Relaxed structures: Fm-3m SrF2(111) on Pm-3m BaZrO3(100)

6 cells of SrF2(111) on 5 of BaZrO3(100), with [10-1] along [010]; the film is strained by +2.7% and −1.1% in the plane and −0.6% along its normal. The learned potential PET-MAD placed the film on the substrate, for up to three pairs of terminations. DFT then relaxed up to 6 Å on each side of the interface, with the rest of the substrate held and the rest of the film rigid, and the same atoms of each slab alone.

The interface (25 Ba, 72 F, 75 O, 36 Sr and 25 Zr atoms), relaxed in r2SCAN+rVV10:
233
Lattice="4.1947 0 0 0 20.9735 0 0 0 53.76" pbc="T T F"
O 2.089 2.092 7.279
O 2.089 6.287 7.279
O 2.089 10.481 7.279
O 2.089 14.676 7.279
O 2.089 18.871 7.279
Ba 0.007 0.002 7.429
Ba 0.007 4.197 7.429
Ba 0.007 8.392 7.429
Ba 0.007 12.586 7.429
Ba 0.007 16.781 7.429
Zr 2.098 2.097 9.32
O 4.193 2.091 9.346
O 2.095 4.192 9.346
Zr 2.098 6.291 9.32
O 4.193 6.285 9.346
O 2.095 8.387 9.346
Zr 2.098 10.486 9.32
O 4.193 10.48 9.346
O 2.095 12.582 9.346
Zr 2.098 14.681 9.32
O 4.193 14.675 9.346
O 2.095 16.776 9.346
Zr 2.098 18.876 9.32
O 4.193 18.869 9.346
O 2.095 20.971 9.346
Ba 0 -0.001 11.494
O 2.097 2.096 11.471
Ba 0 4.194 11.494
O 2.097 6.29 11.471
Ba 0 8.389 11.494
O 2.097 10.485 11.471
Ba 0 12.583 11.494
O 2.097 14.68 11.471
Ba 0 16.778 11.494
O 2.097 18.875 11.471
O 2.097 0 13.561
O 0 2.097 13.561
Zr 2.097 2.097 13.561
O 2.097 4.195 13.561
O 0 6.292 13.561
Zr 2.097 6.292 13.561
O 2.097 8.389 13.561
O 0 10.487 13.561
Zr 2.097 10.487 13.561
O 2.097 12.584 13.561
O 0 14.681 13.561
Zr 2.097 14.681 13.561
O 2.097 16.779 13.561
O 0 18.876 13.561
Zr 2.097 18.876 13.561
Ba 0 0 15.658
O 2.097 2.097 15.658
Ba 0 4.195 15.658
O 2.097 6.292 15.658
Ba 0 8.389 15.658
O 2.097 10.487 15.658
Ba 0 12.584 15.658
O 2.097 14.681 15.658
Ba 0 16.779 15.658
O 2.097 18.876 15.658
O 2.097 0 17.755
O 0 2.097 17.755
Zr 2.097 2.097 17.755
O 2.097 4.195 17.755
O 0 6.292 17.755
Zr 2.097 6.292 17.755
O 2.097 8.389 17.755
O 0 10.487 17.755
Zr 2.097 10.487 17.755
O 2.097 12.584 17.755
O 0 14.681 17.755
Zr 2.097 14.681 17.755
O 2.097 16.779 17.755
O 0 18.876 17.755
Zr 2.097 18.876 17.755
Ba 0 0 19.853
O 2.097 2.097 19.853
Ba 0 4.195 19.853
O 2.097 6.292 19.853
Ba 0 8.389 19.853
O 2.097 10.487 19.853
Ba 0 12.584 19.853
O 2.097 14.681 19.853
Ba 0 16.779 19.853
O 2.097 18.876 19.853
Zr 2.075 2.089 21.927
O 4.165 2.099 21.922
O 2.109 8.383 21.939
O 0.017 10.483 21.934
Zr 2.113 10.479 21.948
Zr 2.085 14.686 21.925
O 4.178 14.692 21.915
O 2.099 16.794 21.886
Zr 2.098 18.872 21.923
O 2.095 20.961 21.907
O 2.096 4.191 21.99
O 0.025 6.279 21.966
Zr 2.117 6.302 21.959
O 2.096 12.589 21.975
O 0.01 18.883 21.955
O 1.945 1.924 24.014
O 2.007 14.879 24.001
Ba 4.178 16.773 24.049
Ba 4.179 4.172 24.095
O 2.213 6.338 24.115
O 2.163 10.46 24.061
Ba 4.185 12.596 24.084
O 2.178 18.851 24.066
Ba 4.157 20.947 24.068
Ba 0.073 8.401 24.206
O 2.07 4.127 25.896
O 2.04 12.671 25.931
O 4.093 14.702 25.886
Zr 1.918 2.047 26.014
O 4.01 2.078 25.97
Zr 2.013 14.709 26.015
Zr 2.231 6.236 26.128
O 0.082 10.549 26.057
Zr 2.151 10.53 26.078
Zr 2.215 18.855 26.085
O 2.244 8.414 26.19
O 0.121 18.944 26.165
O 0.16 6.274 26.304
O 2.213 16.818 26.321
O 2.049 20.947 26.267
F 1.347 14.945 28.107
F 1.185 1.86 28.201
F 2.605 5.328 28.221
F 2.538 11.375 28.154
F 2.614 18.997 28.311
F 0.675 8.421 28.72
Sr 0.615 20.338 28.663
Sr 2.895 16.602 28.939
Sr 0.701 12.826 28.982
Sr 3.108 2.87 29.146
Sr 0.546 6.174 29.199
Sr 2.792 9.365 29.331
F 0.751 17.618 29.737
F 2.971 0.499 29.76
F 3.003 14.056 29.832
F 0.919 3.877 29.982
F 0.632 10.702 30.049
F 2.706 7.108 30.116
F 0.78 20.114 31.387
F 0.817 13.1 31.526
F 2.86 16.594 31.469
F 2.93 2.666 31.565
F 0.69 6.106 31.683
F 2.83 9.59 31.717
Sr 2.873 0.264 32.313
Sr 2.888 14.247 32.342
Sr 0.769 17.757 32.308
Sr 0.803 3.786 32.454
Sr 2.827 7.257 32.493
Sr 0.75 10.78 32.452
F 0.767 1.428 33.22
F 2.864 4.923 33.22
F 0.767 8.419 33.22
F 2.864 11.914 33.22
F 0.767 15.41 33.22
F 2.864 18.906 33.22
F 2.865 0.295 34.89
F 0.767 3.79 34.89
F 2.865 7.286 34.89
F 0.767 10.781 34.89
F 2.865 14.277 34.89
F 0.767 17.773 34.89
Sr 0.767 1.444 35.713
Sr 2.865 4.94 35.713
Sr 0.767 8.435 35.713
Sr 2.865 11.931 35.713
Sr 0.767 15.427 35.713
Sr 2.865 18.922 35.713
F 2.864 2.593 36.535
F 0.767 6.088 36.535
F 2.864 9.584 36.535
F 0.767 13.08 36.535
F 2.864 16.575 36.535
F 0.767 20.071 36.535
F 0.767 1.46 38.205
F 2.865 4.955 38.205
F 0.767 8.451 38.205
F 2.865 11.947 38.205
F 0.767 15.442 38.205
F 2.865 18.938 38.205
Sr 2.865 2.609 39.028
Sr 0.767 6.105 39.028
Sr 2.865 9.601 39.028
Sr 0.767 13.096 39.028
Sr 2.865 16.592 39.028
Sr 0.767 20.087 39.028
F 2.864 0.262 39.849
F 0.767 3.758 39.849
F 2.864 7.254 39.849
F 0.767 10.749 39.849
F 2.864 14.245 39.849
F 0.767 17.74 39.849
F 2.865 2.625 41.52
F 0.767 6.121 41.52
F 2.865 9.616 41.52
F 0.767 13.112 41.52
F 2.865 16.607 41.52
F 0.767 20.103 41.52
Sr 2.861 0.279 42.345
Sr 0.763 3.775 42.345
Sr 2.861 7.27 42.345
Sr 0.763 10.766 42.345
Sr 2.861 14.261 42.345
Sr 0.763 17.757 42.345
F 0.768 1.429 43.172
F 2.865 4.924 43.172
F 0.768 8.42 43.172
F 2.865 11.916 43.172
F 0.768 15.411 43.172
F 2.865 18.907 43.172
F 2.868 0.308 44.813
F 0.77 3.804 44.813
F 2.868 7.299 44.813
F 0.77 10.795 44.813
F 2.868 14.29 44.813
F 0.77 17.786 44.813
Sr 0.769 1.457 45.639
Sr 2.866 4.953 45.639
Sr 0.769 8.448 45.639
Sr 2.866 11.944 45.639
Sr 0.769 15.44 45.639
Sr 2.866 18.935 45.639
F 2.869 2.618 46.439
F 0.771 6.113 46.439
F 2.869 9.609 46.439
F 0.771 13.105 46.439
F 2.869 16.6 46.439
F 0.771 20.096 46.439

The strained slab of Fm-3m SrF2(111) alone (72 F and 36 Sr atoms), relaxed in r2SCAN+rVV10:
108
Lattice="4.1947 0 0 0 20.9735 0 0 0 32" pbc="T T F"
F 0.769 1.43 6.933
F 2.867 4.925 6.933
F 0.767 8.416 6.933
F 2.867 11.911 6.933
F 0.768 15.408 6.932
F 2.867 18.905 6.929
Sr 2.865 2.589 7.733
Sr 0.766 6.085 7.734
Sr 2.863 9.577 7.732
Sr 0.768 13.072 7.732
Sr 2.863 16.568 7.734
Sr 0.767 20.066 7.731
F 2.865 0.24 8.558
F 0.769 3.737 8.56
F 2.864 7.233 8.562
F 0.769 10.726 8.558
F 2.866 14.223 8.56
F 0.767 17.72 8.558
F 2.866 2.618 10.198
F 0.768 6.115 10.199
F 2.866 9.609 10.198
F 0.767 13.103 10.197
F 2.865 16.601 10.199
F 0.767 20.095 10.197
Sr 2.862 0.271 11.027
Sr 0.766 3.768 11.028
Sr 2.864 7.263 11.028
Sr 0.764 10.758 11.027
Sr 2.866 14.254 11.028
Sr 0.766 17.75 11.027
F 0.767 1.422 11.851
F 2.864 4.918 11.851
F 0.767 8.414 11.851
F 2.864 11.909 11.851
F 0.767 15.405 11.851
F 2.864 18.9 11.851
F 2.865 0.289 13.522
F 0.767 3.785 13.522
F 2.865 7.281 13.522
F 0.767 10.776 13.522
F 2.865 14.272 13.522
F 0.767 17.767 13.522
Sr 0.767 1.439 14.345
Sr 2.864 4.934 14.345
Sr 0.767 8.43 14.345
Sr 2.864 11.926 14.345
Sr 0.767 15.421 14.345
Sr 2.864 18.917 14.345
F 2.864 2.588 15.166
F 0.767 6.083 15.166
F 2.864 9.579 15.166
F 0.767 13.074 15.166
F 2.864 16.57 15.166
F 0.767 20.066 15.166
F 0.767 1.455 16.837
F 2.865 4.95 16.837
F 0.767 8.446 16.837
F 2.865 11.941 16.837
F 0.767 15.437 16.837
F 2.865 18.933 16.837
Sr 2.864 2.604 17.66
Sr 0.767 6.1 17.66
Sr 2.864 9.595 17.66
Sr 0.767 13.091 17.66
Sr 2.864 16.587 17.66
Sr 0.767 20.082 17.66
F 2.864 0.257 18.482
F 0.767 3.753 18.482
F 2.864 7.248 18.482
F 0.767 10.744 18.482
F 2.864 14.24 18.482
F 0.767 17.735 18.482
F 2.865 2.62 20.152
F 0.767 6.116 20.152
F 2.865 9.611 20.152
F 0.767 13.107 20.152
F 2.865 16.602 20.152
F 0.767 20.098 20.152
Sr 2.861 0.274 20.977
Sr 0.763 3.77 20.977
Sr 2.861 7.265 20.977
Sr 0.763 10.761 20.977
Sr 2.861 14.256 20.977
Sr 0.763 17.752 20.977
F 0.767 1.424 21.805
F 2.865 4.919 21.805
F 0.767 8.415 21.805
F 2.865 11.91 21.805
F 0.767 15.406 21.805
F 2.865 18.902 21.805
F 2.867 0.303 23.445
F 0.77 3.798 23.445
F 2.867 7.294 23.445
F 0.77 10.79 23.445
F 2.867 14.285 23.445
F 0.77 17.781 23.445
Sr 0.769 1.452 24.271
Sr 2.866 4.948 24.271
Sr 0.769 8.443 24.271
Sr 2.866 11.939 24.271
Sr 0.769 15.435 24.271
Sr 2.866 18.93 24.271
F 2.869 2.613 25.071
F 0.771 6.108 25.071
F 2.869 9.604 25.071
F 0.771 13.099 25.071
F 2.869 16.595 25.071
F 0.771 20.091 25.071

The interface (25 Ba, 72 F, 75 O, 36 Sr and 25 Zr atoms), relaxed in r2SCAN+rVV10:
233
Lattice="4.1947 0 0 0 20.9735 0 0 0 53.76" pbc="T T F"
O 0.002 2.095 7.245
O 2.101 4.192 7.246
O 0.002 6.289 7.245
O 2.101 8.387 7.246
O 0.002 10.484 7.245
O 2.101 12.582 7.246
O 0.002 14.679 7.245
O 2.101 16.776 7.246
O 0.002 18.873 7.245
O 2.101 20.971 7.246
Zr 2.095 2.093 7.272
Zr 2.095 6.288 7.272
Zr 2.095 10.483 7.272
Zr 2.095 14.677 7.272
Zr 2.095 18.872 7.272
Ba 4.193 4.192 9.18
Ba 4.193 8.387 9.18
Ba 4.193 12.581 9.18
Ba 4.193 16.776 9.18
Ba 4.193 20.971 9.18
O 2.1 2.096 9.255
O 2.1 6.29 9.255
O 2.1 10.485 9.255
O 2.1 14.68 9.255
O 2.1 18.875 9.255
O 2.1 -0.001 11.367
O 0.001 2.095 11.366
Zr 2.095 2.096 11.375
O 2.1 4.194 11.367
O 0.001 6.289 11.366
Zr 2.095 6.291 11.375
O 2.1 8.388 11.367
O 0.001 10.484 11.366
Zr 2.095 10.486 11.375
O 2.1 12.583 11.367
O 0.001 14.679 11.366
Zr 2.095 14.68 11.375
O 2.1 16.778 11.367
O 0.001 18.873 11.366
Zr 2.095 18.875 11.375
Ba 0 0 13.45
O 2.097 2.097 13.45
Ba 0 4.195 13.45
O 2.097 6.292 13.45
Ba 0 8.389 13.45
O 2.097 10.487 13.45
Ba 0 12.584 13.45
O 2.097 14.681 13.45
Ba 0 16.779 13.45
O 2.097 18.876 13.45
O 2.097 0 15.548
O 0 2.097 15.548
Zr 2.097 2.097 15.548
O 2.097 4.195 15.548
O 0 6.292 15.548
Zr 2.097 6.292 15.548
O 2.097 8.389 15.548
O 0 10.487 15.548
Zr 2.097 10.487 15.548
O 2.097 12.584 15.548
O 0 14.681 15.548
Zr 2.097 14.681 15.548
O 2.097 16.779 15.548
O 0 18.876 15.548
Zr 2.097 18.876 15.548
Ba 0 0 17.645
O 2.097 2.097 17.645
Ba 0 4.195 17.645
O 2.097 6.292 17.645
Ba 0 8.389 17.645
O 2.097 10.487 17.645
Ba 0 12.584 17.645
O 2.097 14.681 17.645
Ba 0 16.779 17.645
O 2.097 18.876 17.645
O 2.097 0 19.742
O 0 2.097 19.742
Zr 2.097 2.097 19.742
O 2.097 4.195 19.742
O 0 6.292 19.742
Zr 2.097 6.292 19.742
O 2.097 8.389 19.742
O 0 10.487 19.742
Zr 2.097 10.487 19.742
O 2.097 12.584 19.742
O 0 14.681 19.742
Zr 2.097 14.681 19.742
O 2.097 16.779 19.742
O 0 18.876 19.742
Zr 2.097 18.876 19.742
Ba 4.188 0.004 21.811
O 2.059 2.105 21.84
Ba 0.005 4.202 21.818
O 2.147 6.286 21.847
Ba 0.004 8.39 21.806
O 2.061 10.486 21.834
Ba 4.194 12.585 21.794
O 2.125 14.669 21.828
Ba 0.003 16.778 21.799
O 2.092 18.884 21.834
O 4.156 2.1 23.919
O 0.059 6.277 23.939
O 2.109 8.405 23.92
O 4.157 10.482 23.929
O 2.086 12.582 23.892
O 0.029 14.678 23.926
O 2.119 16.76 23.885
O 4.189 18.888 23.931
Zr 2.078 2.104 23.987
O 2.108 4.21 24.019
Zr 2.135 6.31 23.996
Zr 2.077 10.497 23.967
Zr 2.113 14.674 23.961
Zr 2.093 18.863 23.974
O 2.08 20.964 23.991
Ba 0.001 8.427 25.836
Ba 0.056 12.596 25.815
Ba 4.091 16.768 25.818
Ba 4.148 4.2 25.896
Ba 0.116 20.966 25.864
O 1.903 2.092 26.018
O 2.349 6.436 26.05
O 1.906 10.548 26.045
O 2.235 14.623 26.035
O 2.07 18.721 26.019
F 0.793 5.605 28.3
F 3.33 9.2 28.29
F 0.898 12.904 28.327
F 3.267 16.584 28.366
F 0.917 20.131 28.404
F 3.303 2.43 28.515
Sr 1.221 10.492 28.935
Sr 2.97 6.872 28.996
Sr 2.987 14.16 28.985
Sr 1.16 17.732 29.125
Sr 3.062 0.158 29.315
Sr 1.143 3.462 29.297
F 1.046 8.105 29.837
F 3.146 11.719 29.816
F 1.021 15.329 29.872
F 3.12 4.668 30.046
F 3.18 18.804 29.999
F 1.026 1.203 30.121
F 1.065 10.574 31.495
F 3.115 14.103 31.513
F 3.122 7.09 31.551
F 1.069 17.614 31.59
F 3.125 0.113 31.715
F 1.047 3.596 31.704
Sr 3.152 11.733 32.349
Sr 1.029 8.247 32.361
Sr 1.028 15.232 32.386
Sr 1.031 1.267 32.525
Sr 3.144 4.784 32.47
Sr 3.155 18.727 32.465
F 3.139 2.411 33.25
F 1.042 5.907 33.25
F 3.139 9.402 33.25
F 1.042 12.898 33.25
F 3.139 16.394 33.25
F 1.042 19.889 33.25
F 1.042 1.278 34.921
F 3.139 4.774 34.921
F 1.042 8.27 34.921
F 3.139 11.765 34.921
F 1.042 15.261 34.921
F 3.139 18.756 34.921
Sr 3.139 2.428 35.743
Sr 1.042 5.924 35.743
Sr 3.139 9.419 35.743
Sr 1.042 12.915 35.743
Sr 3.139 16.41 35.743
Sr 1.042 19.906 35.743
F 3.139 0.081 36.565
F 1.042 3.577 36.565
F 3.139 7.072 36.565
F 1.042 10.568 36.565
F 3.139 14.063 36.565
F 1.042 17.559 36.565
F 3.139 2.444 38.236
F 1.042 5.939 38.236
F 3.139 9.435 38.236
F 1.042 12.93 38.236
F 3.139 16.426 38.236
F 1.042 19.922 38.236
Sr 3.139 0.098 39.058
Sr 1.042 3.593 39.058
Sr 3.139 7.089 39.058
Sr 1.042 10.584 39.058
Sr 3.139 14.08 39.058
Sr 1.042 17.576 39.058
F 1.042 1.246 39.88
F 3.139 4.742 39.88
F 1.042 8.237 39.88
F 3.139 11.733 39.88
F 1.042 15.229 39.88
F 3.139 18.724 39.88
F 3.139 0.113 41.551
F 1.042 3.609 41.551
F 3.139 7.104 41.551
F 1.042 10.6 41.551
F 3.139 14.096 41.551
F 1.042 17.591 41.551
Sr 1.038 1.263 42.375
Sr 3.135 4.758 42.375
Sr 1.038 8.254 42.375
Sr 3.135 11.75 42.375
Sr 1.038 15.245 42.375
Sr 3.135 18.741 42.375
F 3.14 2.413 43.203
F 1.042 5.908 43.203
F 3.14 9.404 43.203
F 1.042 12.899 43.203
F 3.14 16.395 43.203
F 1.042 19.891 43.203
F 1.045 1.292 44.844
F 3.142 4.787 44.844
F 1.045 8.283 44.844
F 3.142 11.779 44.844
F 1.045 15.274 44.844
F 3.142 18.77 44.844
Sr 3.141 2.441 45.67
Sr 1.044 5.937 45.67
Sr 3.141 9.432 45.67
Sr 1.044 12.928 45.67
Sr 3.141 16.424 45.67
Sr 1.044 19.919 45.67
F 3.143 0.106 46.469
F 1.046 3.602 46.469
F 3.143 7.097 46.469
F 1.046 10.593 46.469
F 3.143 14.088 46.469
F 1.046 17.584 46.469
